Relaxed structures from a DFT study of gaseous BBrI; name: bromoiodoboron

They can include metastable forms and fragments. An ion may have rearranged or come apart. Learned potentials proposed many of the starting structures.

The neutral form of BBrI (1 B, 1 Br and 1 I atoms, doublet), relaxed in ωB97X-D3(BJ):
3
pbc="F F F"
B -0.533 0.267 0.063
Br 0.262 0.745 -1.564
I 0.271 -1.012 1.501

The cation of BBrI (1 B, 1 Br and 1 I atoms, charge +1, singlet), relaxed in ωB97X-D3(BJ):
3
pbc="F F F"
B 0 0.034 -0.055
Br 0.004 0.959 -1.557
I -0.004 -0.993 1.613

The anion of BBrI (1 B, 1 Br and 1 I atoms, charge -1, singlet), relaxed in ωB97X-D3(BJ):
3
pbc="F F F"
B -0.397 0.282 0.794
Br 1.383 1.033 0.063
I -0.986 -1.315 -0.857
